Relaxed structures from a DFT study of an adlayer of atomic Br on Al-terminated Al3Ti(110)

They can include metastable forms and reference structures, such as a clean host or a free molecule. Learned potentials proposed many of the starting structures, and made any amorphous part.

A slab (Al66Br8Ti18), relaxed in rev-vdW-DF2 with the first 48 atoms held:
92
Lattice="10.842 0 0 -2.7105 12.9145 0 0 0 25" pbc="T T F"
Al 1.355 2.152 6
Al 4.066 2.152 6
Al 6.776 2.152 6
Al 9.487 2.152 6
Al -1.355 6.457 6
Al 1.355 6.457 6
Al 4.066 6.457 6
Al 6.776 6.457 6
Al -1.355 10.762 6
Al 1.355 10.762 6
Al 4.066 10.762 6
Al 6.776 10.762 6
Al 0 0 7.355
Ti 2.711 0 7.355
Al 5.421 0 7.355
Ti 8.132 0 7.355
Ti 0 4.305 7.355
Al 2.71 4.305 7.355
Ti 5.421 4.305 7.355
Al 8.132 4.305 7.355
Al 0 8.61 7.355
Ti 2.711 8.61 7.355
Al 5.421 8.61 7.355
Ti 8.131 8.61 7.355
Al 1.355 2.152 8.71
Al 4.066 2.152 8.71
Al 6.776 2.152 8.71
Al 9.487 2.152 8.71
Al -1.355 6.457 8.71
Al 1.355 6.457 8.71
Al 4.066 6.457 8.71
Al 6.776 6.457 8.71
Al -1.355 10.762 8.71
Al 1.355 10.762 8.71
Al 4.066 10.762 8.71
Al 6.776 10.762 8.71
Ti 0 0 10.066
Al 2.711 0 10.066
Ti 5.421 0 10.066
Al 8.132 0 10.066
Al 0 4.305 10.066
Ti 2.71 4.305 10.066
Al 5.421 4.305 10.066
Ti 8.132 4.305 10.066
Ti 0 8.61 10.066
Al 2.711 8.61 10.066
Ti 5.421 8.61 10.066
Al 8.131 8.61 10.066
Al 1.339 2.14 11.365
Al 4.067 2.149 11.424
Al 6.792 2.136 11.371
Al 9.48 2.134 11.398
Al -1.351 6.446 11.39
Al 1.367 6.448 11.39
Al 4.073 6.45 11.394
Al 6.784 6.448 11.394
Al -1.34 10.784 11.375
Al 1.354 10.78 11.397
Al 4.048 10.772 11.364
Al 6.773 10.766 11.428
Ti 0.012 4.327 12.714
Ti 5.434 4.315 12.715
Ti 2.728 8.578 12.747
Ti 8.145 8.604 12.742
Ti 2.696 0.027 12.811
Ti 8.12 0.007 12.808
Al 5.402 0.012 12.914
Al 10.821 0.006 12.923
Al 2.723 4.32 12.903
Al 8.154 4.321 12.915
Al 0.02 8.623 13.024
Al 5.443 8.614 13.004
Al 1.414 2.17 14.031
Al 6.689 2.267 13.982
Al -1.428 10.7 14.001
Al 4.129 10.789 14.011
Al 9.557 2.218 14.092
Al -1.311 6.426 14.099
Al 1.341 6.426 14.112
Al 4.107 6.398 14.116
Al 6.751 6.409 14.104
Al 1.385 10.765 14.077
Al 4.073 2.212 14.232
Al 6.782 10.754 14.23
Br 7.905 1.03 15.726
Br -0.27 11.986 15.748
Br 2.928 10.377 16.121
Br 0.306 2.458 16.195
Br 2.703 6.319 16.243
Br 8.151 6.468 16.223
Br 4.22 2.287 16.581
Br 6.862 10.636 16.584

A slab (Al66Br8Ti18), relaxed in rev-vdW-DF2 with the first 48 atoms held:
92
Lattice="10.842 0 0 -2.7105 12.9145 0 0 0 25" pbc="T T F"
Al 1.355 2.152 6
Al 4.066 2.152 6
Al 6.776 2.152 6
Al 9.487 2.152 6
Al -1.355 6.457 6
Al 1.355 6.457 6
Al 4.066 6.457 6
Al 6.776 6.457 6
Al -1.355 10.762 6
Al 1.355 10.762 6
Al 4.066 10.762 6
Al 6.776 10.762 6
Al 0 0 7.355
Ti 2.711 0 7.355
Al 5.421 0 7.355
Ti 8.132 0 7.355
Ti 0 4.305 7.355
Al 2.71 4.305 7.355
Ti 5.421 4.305 7.355
Al 8.132 4.305 7.355
Al 0 8.61 7.355
Ti 2.711 8.61 7.355
Al 5.421 8.61 7.355
Ti 8.131 8.61 7.355
Al 1.355 2.152 8.71
Al 4.066 2.152 8.71
Al 6.776 2.152 8.71
Al 9.487 2.152 8.71
Al -1.355 6.457 8.71
Al 1.355 6.457 8.71
Al 4.066 6.457 8.71
Al 6.776 6.457 8.71
Al -1.355 10.762 8.71
Al 1.355 10.762 8.71
Al 4.066 10.762 8.71
Al 6.776 10.762 8.71
Ti 0 0 10.066
Al 2.711 0 10.066
Ti 5.421 0 10.066
Al 8.132 0 10.066
Al 0 4.305 10.066
Ti 2.71 4.305 10.066
Al 5.421 4.305 10.066
Ti 8.132 4.305 10.066
Ti 0 8.61 10.066
Al 2.711 8.61 10.066
Ti 5.421 8.61 10.066
Al 8.131 8.61 10.066
Al 1.362 2.145 11.394
Al 4.074 2.142 11.395
Al 6.781 2.142 11.389
Al 9.497 2.143 11.391
Al -1.358 6.477 11.397
Al 1.337 6.467 11.364
Al 4.062 6.461 11.428
Al 6.792 6.479 11.375
Al 1.37 10.745 11.371
Al 4.058 10.744 11.399
Al -1.355 10.759 11.424
Al 6.759 10.75 11.366
Ti 2.723 0.01 12.714
Ti 8.143 0.02 12.713
Ti 0.018 4.274 12.749
Ti 5.434 4.301 12.744
Ti 2.698 8.618 12.807
Ti 8.117 8.637 12.811
Al 0.011 0.013 12.902
Al 5.443 0.016 12.913
Al -0.018 8.624 12.913
Al 5.4 8.617 12.924
Al 2.733 4.311 13.006
Al 8.15 4.319 13.025
Al 6.702 6.399 14.001
Al 1.418 6.486 14.011
Al 6.836 10.781 14.035
Al 1.268 10.88 13.982
Al 1.399 2.092 14.113
Al 4.039 2.104 14.103
Al 6.822 2.121 14.098
Al 9.474 2.121 14.112
Al -1.324 6.462 14.077
Al 4.139 10.83 14.094
Al 4.071 6.453 14.232
Al -1.348 10.822 14.233
Br 7.87 7.68 15.745
Br 2.485 9.654 15.729
Br 0.223 6.067 16.122
Br 0 2.01 16.242
Br 5.439 2.162 16.221
Br 5.735 11.071 16.204
Br 4.159 6.33 16.585
Br -1.194 10.895 16.583

A slab (Al66Br10Ti18), relaxed in rev-vdW-DF2 with the first 48 atoms held:
94
Lattice="10.842 0 0 -2.7105 12.9145 0 0 0 25" pbc="T T F"
Al 1.355 2.152 6
Al 4.066 2.152 6
Al 6.776 2.152 6
Al 9.487 2.152 6
Al -1.355 6.457 6
Al 1.355 6.457 6
Al 4.066 6.457 6
Al 6.776 6.457 6
Al -1.355 10.762 6
Al 1.355 10.762 6
Al 4.066 10.762 6
Al 6.776 10.762 6
Al 0 0 7.355
Ti 2.711 0 7.355
Al 5.421 0 7.355
Ti 8.132 0 7.355
Ti 0 4.305 7.355
Al 2.71 4.305 7.355
Ti 5.421 4.305 7.355
Al 8.132 4.305 7.355
Al 0 8.61 7.355
Ti 2.711 8.61 7.355
Al 5.421 8.61 7.355
Ti 8.131 8.61 7.355
Al 1.355 2.152 8.71
Al 4.066 2.152 8.71
Al 6.776 2.152 8.71
Al 9.487 2.152 8.71
Al -1.355 6.457 8.71
Al 1.355 6.457 8.71
Al 4.066 6.457 8.71
Al 6.776 6.457 8.71
Al -1.355 10.762 8.71
Al 1.355 10.762 8.71
Al 4.066 10.762 8.71
Al 6.776 10.762 8.71
Ti 0 0 10.066
Al 2.711 0 10.066
Ti 5.421 0 10.066
Al 8.132 0 10.066
Al 0 4.305 10.066
Ti 2.71 4.305 10.066
Al 5.421 4.305 10.066
Ti 8.132 4.305 10.066
Ti 0 8.61 10.066
Al 2.711 8.61 10.066
Ti 5.421 8.61 10.066
Al 8.131 8.61 10.066
Al 1.342 2.126 11.416
Al 4.076 2.13 11.424
Al 6.787 2.132 11.38
Al 9.472 2.131 11.382
Al 1.357 6.455 11.381
Al 4.075 6.456 11.378
Al 4.049 10.748 11.371
Al -1.345 10.791 11.357
Al 1.361 10.762 11.391
Al 6.776 10.792 11.421
Al -1.336 6.474 11.502
Al 6.77 6.477 11.507
Ti -0.007 4.294 12.715
Ti 5.431 4.295 12.711
Ti 8.142 8.653 12.715
Ti 2.695 0.02 12.794
Ti 8.122 0.002 12.818
Al 8.134 4.289 12.794
Ti 2.731 8.55 12.836
Al 10.838 0.005 12.941
Al 0.039 8.637 12.869
Al 5.426 8.62 12.869
Al 5.394 0.018 12.951
Al 2.716 4.228 12.976
Al 6.646 2.248 13.987
Al 9.605 2.243 14.006
Al -1.427 10.691 13.976
Al 1.367 10.784 14.024
Al 4.132 10.82 13.985
Al 1.334 6.381 14.067
Al 4.11 6.372 14.063
Al 4.049 2.15 14.236
Al 1.372 2.157 14.208
Al 6.777 10.704 14.219
Al 6.463 5.237 14.963
Al -1.032 5.254 14.96
Br 8.145 7.343 14.997
Br 8.101 1.075 15.63
Br 2.882 9.563 15.749
Br -0.142 11.707 15.852
Br 0.748 2.119 16.509
Br 0.592 6.442 16.499
Br 4.849 6.404 16.5
Br 4.558 2.071 16.556
Br 6.742 10.654 16.579
Br 8.141 4.49 16.738

A slab (Al66Br10Ti18), relaxed in rev-vdW-DF2 with the first 48 atoms held:
94
Lattice="10.842 0 0 -2.7105 12.9145 0 0 0 25" pbc="T T F"
Al 1.355 2.152 6
Al 4.066 2.152 6
Al 6.776 2.152 6
Al 9.487 2.152 6
Al -1.355 6.457 6
Al 1.355 6.457 6
Al 4.066 6.457 6
Al 6.776 6.457 6
Al -1.355 10.762 6
Al 1.355 10.762 6
Al 4.066 10.762 6
Al 6.776 10.762 6
Al 0 0 7.355
Ti 2.711 0 7.355
Al 5.421 0 7.355
Ti 8.132 0 7.355
Ti 0 4.305 7.355
Al 2.71 4.305 7.355
Ti 5.421 4.305 7.355
Al 8.132 4.305 7.355
Al 0 8.61 7.355
Ti 2.711 8.61 7.355
Al 5.421 8.61 7.355
Ti 8.131 8.61 7.355
Al 1.355 2.152 8.71
Al 4.066 2.152 8.71
Al 6.776 2.152 8.71
Al 9.487 2.152 8.71
Al -1.355 6.457 8.71
Al 1.355 6.457 8.71
Al 4.066 6.457 8.71
Al 6.776 6.457 8.71
Al -1.355 10.762 8.71
Al 1.355 10.762 8.71
Al 4.066 10.762 8.71
Al 6.776 10.762 8.71
Ti 0 0 10.066
Al 2.711 0 10.066
Ti 5.421 0 10.066
Al 8.132 0 10.066
Al 0 4.305 10.066
Ti 2.71 4.305 10.066
Al 5.421 4.305 10.066
Ti 8.132 4.305 10.066
Ti 0 8.61 10.066
Al 2.711 8.61 10.066
Ti 5.421 8.61 10.066
Al 8.131 8.61 10.066
Al 6.757 2.128 11.418
Al 9.514 2.127 11.409
Al 1.37 2.151 11.395
Al 4.059 2.154 11.384
Al 1.35 6.458 11.375
Al 4.067 6.458 11.376
Al 1.381 10.747 11.382
Al 4.056 10.742 11.409
Al -1.353 10.799 11.413
Al 6.761 10.778 11.354
Al -1.342 6.479 11.518
Al 6.758 6.477 11.511
Ti 2.726 0.022 12.748
Ti 8.148 0.03 12.748
Ti -0.008 4.285 12.717
Ti 5.43 4.293 12.717
Ti 8.13 8.671 12.722
Al 2.71 4.276 12.874
Al 8.128 4.294 12.853
Ti 2.702 8.569 12.856
Al 0.004 8.655 12.869
Al 5.395 8.656 12.861
Al 0.029 0.025 12.957
Al 5.436 0.033 12.975
Al 6.85 10.745 14.013
Al 1.29 10.884 14.006
Al 4.116 2.228 14.103
Al 1.305 6.384 14.055
Al 4.1 6.392 14.06
Al 4.132 10.842 14.103
Al 1.312 2.228 14.157
Al 6.769 2.175 14.194
Al 9.491 2.198 14.158
Al -1.344 10.757 14.211
Al -1.025 5.217 14.97
Al 6.459 5.278 14.95
Br 8.117 7.401 14.991
Br 2.488 9.516 15.675
Br 2.781 2.412 16.187
Br 5.696 10.946 16.164
Br 6.284 1.383 16.394
Br 10.154 1.515 16.351
Br 0.596 6.38 16.508
Br 4.806 6.421 16.503
Br -1.161 10.788 16.556
Br 8.115 4.555 16.735

A slab (Al66Br10Ti18), relaxed in rev-vdW-DF2 with the first 48 atoms held:
94
Lattice="10.842 0 0 -2.7105 12.9145 0 0 0 25" pbc="T T F"
Al 1.355 2.152 6
Al 4.066 2.152 6
Al 6.776 2.152 6
Al 9.487 2.152 6
Al -1.355 6.457 6
Al 1.355 6.457 6
Al 4.066 6.457 6
Al 6.776 6.457 6
Al -1.355 10.762 6
Al 1.355 10.762 6
Al 4.066 10.762 6
Al 6.776 10.762 6
Al 0 0 7.355
Ti 2.711 0 7.355
Al 5.421 0 7.355
Ti 8.132 0 7.355
Ti 0 4.305 7.355
Al 2.71 4.305 7.355
Ti 5.421 4.305 7.355
Al 8.132 4.305 7.355
Al 0 8.61 7.355
Ti 2.711 8.61 7.355
Al 5.421 8.61 7.355
Ti 8.131 8.61 7.355
Al 1.355 2.152 8.71
Al 4.066 2.152 8.71
Al 6.776 2.152 8.71
Al 9.487 2.152 8.71
Al -1.355 6.457 8.71
Al 1.355 6.457 8.71
Al 4.066 6.457 8.71
Al 6.776 6.457 8.71
Al -1.355 10.762 8.71
Al 1.355 10.762 8.71
Al 4.066 10.762 8.71
Al 6.776 10.762 8.71
Ti 0 0 10.066
Al 2.711 0 10.066
Ti 5.421 0 10.066
Al 8.132 0 10.066
Al 0 4.305 10.066
Ti 2.71 4.305 10.066
Al 5.421 4.305 10.066
Ti 8.132 4.305 10.066
Ti 0 8.61 10.066
Al 2.711 8.61 10.066
Ti 5.421 8.61 10.066
Al 8.131 8.61 10.066
Al 1.379 2.134 11.394
Al 4.048 2.136 11.386
Al 6.751 2.131 11.419
Al 9.517 2.129 11.409
Al 1.35 6.459 11.374
Al 4.065 6.461 11.376
Al 1.372 10.745 11.375
Al -1.349 10.795 11.415
Al 4.05 10.752 11.409
Al 6.764 10.785 11.354
Al -1.345 6.477 11.52
Al 6.759 6.48 11.513
Ti 8.147 0.029 12.727
Ti -0.011 4.293 12.723
Ti 5.429 4.306 12.723
Ti 8.127 8.675 12.711
Ti 2.726 0.019 12.814
Ti 2.696 8.579 12.848
Al 0.009 0.016 12.936
Al 5.449 0.027 12.941
Al 2.71 4.286 12.908
Al 8.126 4.252 12.872
Al -0.002 8.645 12.861
Al 5.391 8.659 12.861
Al 4.192 2.282 14.015
Al 6.847 10.738 14.012
Al 1.293 10.864 13.989
Al 1.245 2.274 14.053
Al 1.3 6.403 14.055
Al 4.092 6.417 14.06
Al 4.13 10.847 14.101
Al 6.792 2.107 14.219
Al 9.473 2.126 14.183
Al -1.348 10.729 14.215
Al -1.042 5.246 14.976
Al 6.459 5.305 14.958
Br 8.112 7.401 14.975
Br 2.759 1.216 15.715
Br 2.49 9.533 15.685
Br 5.69 11.025 16.155
Br 10.147 1.654 16.428
Br 6.266 1.489 16.462
Br 0.592 6.405 16.505
Br 4.796 6.461 16.5
Br -1.21 10.627 16.566
Br 8.103 4.608 16.755

A slab (Al66Br12Ti18), relaxed in rev-vdW-DF2 with the first 48 atoms held:
96
Lattice="10.842 0 0 -2.7105 12.9145 0 0 0 25" pbc="T T F"
Al 1.355 2.152 6
Al 4.066 2.152 6
Al 6.776 2.152 6
Al 9.487 2.152 6
Al -1.355 6.457 6
Al 1.355 6.457 6
Al 4.066 6.457 6
Al 6.776 6.457 6
Al -1.355 10.762 6
Al 1.355 10.762 6
Al 4.066 10.762 6
Al 6.776 10.762 6
Al 0 0 7.355
Ti 2.711 0 7.355
Al 5.421 0 7.355
Ti 8.132 0 7.355
Ti 0 4.305 7.355
Al 2.71 4.305 7.355
Ti 5.421 4.305 7.355
Al 8.132 4.305 7.355
Al 0 8.61 7.355
Ti 2.711 8.61 7.355
Al 5.421 8.61 7.355
Ti 8.131 8.61 7.355
Al 1.355 2.152 8.71
Al 4.066 2.152 8.71
Al 6.776 2.152 8.71
Al 9.487 2.152 8.71
Al -1.355 6.457 8.71
Al 1.355 6.457 8.71
Al 4.066 6.457 8.71
Al 6.776 6.457 8.71
Al -1.355 10.762 8.71
Al 1.355 10.762 8.71
Al 4.066 10.762 8.71
Al 6.776 10.762 8.71
Ti 0 0 10.066
Al 2.711 0 10.066
Ti 5.421 0 10.066
Al 8.132 0 10.066
Al 0 4.305 10.066
Ti 2.71 4.305 10.066
Al 5.421 4.305 10.066
Ti 8.132 4.305 10.066
Ti 0 8.61 10.066
Al 2.711 8.61 10.066
Ti 5.421 8.61 10.066
Al 8.131 8.61 10.066
Al 1.38 2.157 11.439
Al 4.09 2.171 11.362
Al 9.472 2.155 11.394
Al -1.344 6.45 11.402
Al 1.376 6.461 11.381
Al 4.043 6.483 11.365
Al 6.761 6.466 11.377
Al -1.374 10.72 11.426
Al 1.342 10.744 11.385
Al 4.072 10.762 11.399
Al 6.766 10.757 11.524
Al 6.776 2.173 11.563
Ti 5.383 4.357 12.741
Ti 8.146 8.572 12.727
Ti -0.021 4.32 12.798
Al 2.701 4.305 12.811
Al 5.407 8.545 12.816
Ti 2.72 8.621 12.78
Ti -0.005 12.872 12.805
Ti 5.397 12.904 12.815
Al 5.416 0.022 12.907
Al 8.14 4.402 12.902
Al 0.007 8.628 12.863
Al 8.111 12.88 12.945
Al 3.996 2.139 13.925
Al 1.248 6.386 13.998
Al 4.126 6.402 14.015
Al 9.346 2.127 14.059
Al 1.184 2.196 14.102
Al 6.783 6.49 14.104
Al 4.149 10.727 14.086
Al -1.189 10.83 14.149
Al 1.475 10.753 14.092
Al 9.455 6.559 14.182
Al 7.024 1.021 15.088
Al 6.458 11.911 15.078
Br 7.846 9.603 15.163
Br 5.546 3.339 15.286
Br 2.654 0.991 15.708
Br 1 4.146 15.705
Br 2.617 7.551 15.665
Br 8.678 2.724 16.317
Br 0.358 10.404 16.251
Br 6.085 6.627 16.379
Br 4.779 10.214 16.376
Br -1.066 6.803 16.501
Br 5.922 0.339 17.015
Br 7.647 12.559 16.97

A slab (Al66Br12Ti18), relaxed in rev-vdW-DF2 with the first 48 atoms held:
96
Lattice="10.842 0 0 -2.7105 12.9145 0 0 0 25" pbc="T T F"
Al 1.355 2.152 6
Al 4.066 2.152 6
Al 6.776 2.152 6
Al 9.487 2.152 6
Al -1.355 6.457 6
Al 1.355 6.457 6
Al 4.066 6.457 6
Al 6.776 6.457 6
Al -1.355 10.762 6
Al 1.355 10.762 6
Al 4.066 10.762 6
Al 6.776 10.762 6
Al 0 0 7.355
Ti 2.711 0 7.355
Al 5.421 0 7.355
Ti 8.132 0 7.355
Ti 0 4.305 7.355
Al 2.71 4.305 7.355
Ti 5.421 4.305 7.355
Al 8.132 4.305 7.355
Al 0 8.61 7.355
Ti 2.711 8.61 7.355
Al 5.421 8.61 7.355
Ti 8.131 8.61 7.355
Al 1.355 2.152 8.71
Al 4.066 2.152 8.71
Al 6.776 2.152 8.71
Al 9.487 2.152 8.71
Al -1.355 6.457 8.71
Al 1.355 6.457 8.71
Al 4.066 6.457 8.71
Al 6.776 6.457 8.71
Al -1.355 10.762 8.71
Al 1.355 10.762 8.71
Al 4.066 10.762 8.71
Al 6.776 10.762 8.71
Ti 0 0 10.066
Al 2.711 0 10.066
Ti 5.421 0 10.066
Al 8.132 0 10.066
Al 0 4.305 10.066
Ti 2.71 4.305 10.066
Al 5.421 4.305 10.066
Ti 8.132 4.305 10.066
Ti 0 8.61 10.066
Al 2.711 8.61 10.066
Ti 5.421 8.61 10.066
Al 8.131 8.61 10.066
Al 1.38 2.159 11.437
Al 4.09 2.171 11.362
Al 9.473 2.155 11.395
Al -1.346 6.45 11.402
Al 1.375 6.46 11.38
Al 4.043 6.484 11.365
Al 6.759 6.465 11.377
Al -1.375 10.719 11.426
Al 1.342 10.745 11.384
Al 4.071 10.761 11.4
Al 6.766 10.757 11.521
Al 6.777 2.172 11.561
Ti 5.383 4.357 12.743
Ti 8.144 8.573 12.728
Ti -0.02 4.32 12.795
Al 2.703 4.306 12.809
Al 5.406 8.55 12.817
Ti 2.719 8.622 12.78
Ti -0.007 12.872 12.805
Ti 5.398 12.903 12.815
Al 5.415 0.023 12.908
Al 8.141 4.402 12.901
Al 0.005 8.63 12.864
Al 8.109 12.877 12.947
Al 3.994 2.137 13.927
Al 1.25 6.387 13.996
Al 4.129 6.404 14.014
Al 9.345 2.123 14.059
Al 1.18 2.195 14.096
Al 6.787 6.491 14.102
Al 4.146 10.734 14.09
Al 1.474 10.754 14.091
Al 9.458 6.562 14.183
Al -1.19 10.827 14.15
Al 7.023 1.011 15.088
Al 6.457 11.911 15.079
Br 7.841 9.606 15.165
Br 5.541 3.34 15.286
Br 2.645 0.993 15.71
Br 0.998 4.152 15.697
Br 2.62 7.546 15.667
Br 0.357 10.404 16.25
Br 8.677 2.728 16.313
Br 6.089 6.631 16.378
Br 4.772 10.212 16.378
Br -1.067 6.801 16.503
Br 5.916 0.341 17.017
Br 7.639 12.557 16.978

A slab (Al66Br12Ti18), relaxed in rev-vdW-DF2 with the first 48 atoms held:
96
Lattice="10.842 0 0 -2.7105 12.9145 0 0 0 25" pbc="T T F"
Al 1.355 2.152 6
Al 4.066 2.152 6
Al 6.776 2.152 6
Al 9.487 2.152 6
Al -1.355 6.457 6
Al 1.355 6.457 6
Al 4.066 6.457 6
Al 6.776 6.457 6
Al -1.355 10.762 6
Al 1.355 10.762 6
Al 4.066 10.762 6
Al 6.776 10.762 6
Al 0 0 7.355
Ti 2.711 0 7.355
Al 5.421 0 7.355
Ti 8.132 0 7.355
Ti 0 4.305 7.355
Al 2.71 4.305 7.355
Ti 5.421 4.305 7.355
Al 8.132 4.305 7.355
Al 0 8.61 7.355
Ti 2.711 8.61 7.355
Al 5.421 8.61 7.355
Ti 8.131 8.61 7.355
Al 1.355 2.152 8.71
Al 4.066 2.152 8.71
Al 6.776 2.152 8.71
Al 9.487 2.152 8.71
Al -1.355 6.457 8.71
Al 1.355 6.457 8.71
Al 4.066 6.457 8.71
Al 6.776 6.457 8.71
Al -1.355 10.762 8.71
Al 1.355 10.762 8.71
Al 4.066 10.762 8.71
Al 6.776 10.762 8.71
Ti 0 0 10.066
Al 2.711 0 10.066
Ti 5.421 0 10.066
Al 8.132 0 10.066
Al 0 4.305 10.066
Ti 2.71 4.305 10.066
Al 5.421 4.305 10.066
Ti 8.132 4.305 10.066
Ti 0 8.61 10.066
Al 2.711 8.61 10.066
Ti 5.421 8.61 10.066
Al 8.131 8.61 10.066
Al 1.343 2.123 11.368
Al 4.08 2.122 11.362
Al 6.78 2.121 11.399
Al 9.491 2.127 11.399
Al 6.766 6.402 11.419
Al 9.491 6.402 11.42
Al -1.376 10.789 11.428
Al 1.375 10.803 11.38
Al 4.085 10.805 11.426
Al 6.776 10.78 11.362
Al 1.353 6.482 11.536
Al 4.069 6.477 11.543
Al 2.724 4.092 12.737
Ti 0.015 4.247 12.718
Ti 5.424 4.235 12.728
Ti 2.712 0.018 12.777
Ti 8.137 0.024 12.803
Al -0.029 8.618 12.829
Ti 8.126 8.566 12.83
Ti 2.722 8.674 12.757
Al 5.453 8.651 12.81
Al -0.001 0.004 12.865
Al 5.42 0.021 12.914
Al 8.142 4.234 12.899
Al 6.81 10.762 13.954
Al 1.355 2.135 14.095
Al 4.088 2.137 14.105
Al -1.301 6.439 14.09
Al 6.75 6.442 14.082
Al 1.343 10.731 14.061
Al -1.294 10.791 14.095
Al 6.784 2.144 14.172
Al 9.522 2.156 14.17
Al 3.979 10.775 14.168
Al 1.368 7.805 14.902
Al 4.057 7.835 14.897
Br 0.672 5.293 15.138
Br 4.793 5.326 15.163
Br 8.118 9.345 15.632
Br 5.64 12.017 15.696
Br -0.957 12.419 15.844
Br 2.749 2.715 16.148
Br 8.151 5.907 16.119
Br 2.352 11.316 16.19
Br 6.297 2.052 16.474
Br 9.923 2.221 16.496
Br 0.539 8.267 17.009
Br 4.788 8.395 17.013

A slab (Al66Br13Ti18), relaxed in rev-vdW-DF2 with the first 48 atoms held:
97
Lattice="10.842 0 0 -2.7105 12.9145 0 0 0 25" pbc="T T F"
Al 1.355 2.152 6
Al 4.066 2.152 6
Al 6.776 2.152 6
Al 9.487 2.152 6
Al -1.355 6.457 6
Al 1.355 6.457 6
Al 4.066 6.457 6
Al 6.776 6.457 6
Al -1.355 10.762 6
Al 1.355 10.762 6
Al 4.066 10.762 6
Al 6.776 10.762 6
Al 0 0 7.355
Ti 2.711 0 7.355
Al 5.421 0 7.355
Ti 8.132 0 7.355
Ti 0 4.305 7.355
Al 2.71 4.305 7.355
Ti 5.421 4.305 7.355
Al 8.132 4.305 7.355
Al 0 8.61 7.355
Ti 2.711 8.61 7.355
Al 5.421 8.61 7.355
Ti 8.131 8.61 7.355
Al 1.355 2.152 8.71
Al 4.066 2.152 8.71
Al 6.776 2.152 8.71
Al 9.487 2.152 8.71
Al -1.355 6.457 8.71
Al 1.355 6.457 8.71
Al 4.066 6.457 8.71
Al 6.776 6.457 8.71
Al -1.355 10.762 8.71
Al 1.355 10.762 8.71
Al 4.066 10.762 8.71
Al 6.776 10.762 8.71
Ti 0 0 10.066
Al 2.711 0 10.066
Ti 5.421 0 10.066
Al 8.132 0 10.066
Al 0 4.305 10.066
Ti 2.71 4.305 10.066
Al 5.421 4.305 10.066
Ti 8.132 4.305 10.066
Ti 0 8.61 10.066
Al 2.711 8.61 10.066
Ti 5.421 8.61 10.066
Al 8.131 8.61 10.066
Al 1.337 2.12 11.409
Al 4.082 2.118 11.414
Al 6.779 2.128 11.425
Al 9.486 2.127 11.424
Al -1.343 6.429 11.402
Al 6.764 6.427 11.402
Al -1.36 10.785 11.365
Al 1.35 10.791 11.404
Al 4.071 10.794 11.404
Al 6.779 10.786 11.366
Al 1.347 6.482 11.547
Al 4.075 6.481 11.548
Ti -0.004 4.256 12.735
Ti 5.426 4.251 12.736
Ti 2.715 0.036 12.792
Ti 8.127 0.045 12.795
Al 2.714 4.196 12.756
Al 8.132 4.368 12.837
Ti 2.711 8.634 12.768
Ti 8.13 8.601 12.771
Al -0.026 8.666 12.844
Al 5.446 8.669 12.845
Al 8.131 12.895 12.825
Al 2.711 12.876 12.863
Al -1.349 10.804 13.964
Al 6.766 10.814 13.965
Al -1.333 6.522 14.074
Al 6.759 6.524 14.074
Al 1.402 10.764 14.104
Al 4.023 10.774 14.103
Al 1.369 2.196 14.192
Al 4.054 2.187 14.203
Al 6.764 2.214 14.22
Al 9.494 2.231 14.212
Al 1.348 7.815 14.965
Al 4.073 7.823 14.969
Br 0.51 5.312 15.163
Br 4.917 5.317 15.158
Br -0.135 12.173 15.626
Br 5.558 12.204 15.619
Br 8.122 9.733 15.753
Br 0.006 1.209 16.091
Br 5.416 1.158 16.078
Br 2.726 3.127 16.196
Br 8.116 3.103 16.154
Br 8.136 6.421 16.163
Br 2.721 10.632 16.283
Br 0.44 8.178 17.075
Br 4.984 8.168 17.081

A slab (Al66Br13Ti18), relaxed in rev-vdW-DF2 with the first 48 atoms held:
97
Lattice="10.842 0 0 -2.7105 12.9145 0 0 0 25" pbc="T T F"
Al 1.355 2.152 6
Al 4.066 2.152 6
Al 6.776 2.152 6
Al 9.487 2.152 6
Al -1.355 6.457 6
Al 1.355 6.457 6
Al 4.066 6.457 6
Al 6.776 6.457 6
Al -1.355 10.762 6
Al 1.355 10.762 6
Al 4.066 10.762 6
Al 6.776 10.762 6
Al 0 0 7.355
Ti 2.711 0 7.355
Al 5.421 0 7.355
Ti 8.132 0 7.355
Ti 0 4.305 7.355
Al 2.71 4.305 7.355
Ti 5.421 4.305 7.355
Al 8.132 4.305 7.355
Al 0 8.61 7.355
Ti 2.711 8.61 7.355
Al 5.421 8.61 7.355
Ti 8.131 8.61 7.355
Al 1.355 2.152 8.71
Al 4.066 2.152 8.71
Al 6.776 2.152 8.71
Al 9.487 2.152 8.71
Al -1.355 6.457 8.71
Al 1.355 6.457 8.71
Al 4.066 6.457 8.71
Al 6.776 6.457 8.71
Al -1.355 10.762 8.71
Al 1.355 10.762 8.71
Al 4.066 10.762 8.71
Al 6.776 10.762 8.71
Ti 0 0 10.066
Al 2.711 0 10.066
Ti 5.421 0 10.066
Al 8.132 0 10.066
Al 0 4.305 10.066
Ti 2.71 4.305 10.066
Al 5.421 4.305 10.066
Ti 8.132 4.305 10.066
Ti 0 8.61 10.066
Al 2.711 8.61 10.066
Ti 5.421 8.61 10.066
Al 8.131 8.61 10.066
Al 6.73 6.447 11.339
Al 6.728 10.773 11.35
Al 1.389 2.158 11.357
Al 4.109 2.15 11.407
Al 6.825 2.153 11.357
Al 9.526 2.154 11.381
Al 1.321 6.435 11.424
Al 1.313 10.776 11.416
Al 4.043 10.771 11.547
Al 4.052 6.448 11.557
Al 9.462 6.469 11.558
Al -1.381 10.752 11.558
Ti 2.741 0.05 12.72
Ti 8.184 0.036 12.726
Ti 0.022 4.269 12.732
Ti 5.476 4.258 12.729
Al 0.009 0.093 12.783
Al 8.142 4.188 12.779
Al 5.419 0.04 12.879
Al 2.713 4.279 12.887
Ti 2.735 8.609 12.872
Al 5.459 8.61 12.874
Ti 8.15 8.605 12.948
Al 0.008 8.62 12.977
Al 6.971 6.416 13.85
Al 6.969 10.782 13.881
Al 6.763 2.129 14.043
Al 1.387 2.166 14.033
Al 1.448 6.455 14.103
Al 1.485 10.793 14.078
Al 9.487 2.113 14.167
Al 4.069 2.16 14.181
Al 3.882 7.218 14.922
Al 3.83 9.92 15.005
Br -0.533 5.182 15.202
Br -0.452 12.011 15.172
Br 5.392 5.239 15.296
Al -1.792 9.918 15.288
Br 5.326 11.947 15.275
Al 8.923 7.254 15.458
Br 0.307 1.778 16.191
Br 7.737 2.573 16.219
Br 4.026 2.137 16.534
Br 2.373 6.031 16.497
Br -0.124 8.565 16.635
Br 2.375 11.089 16.592
Br 4.987 8.56 16.716
Br 7.942 10.68 17.227
Br 7.916 6.498 17.425
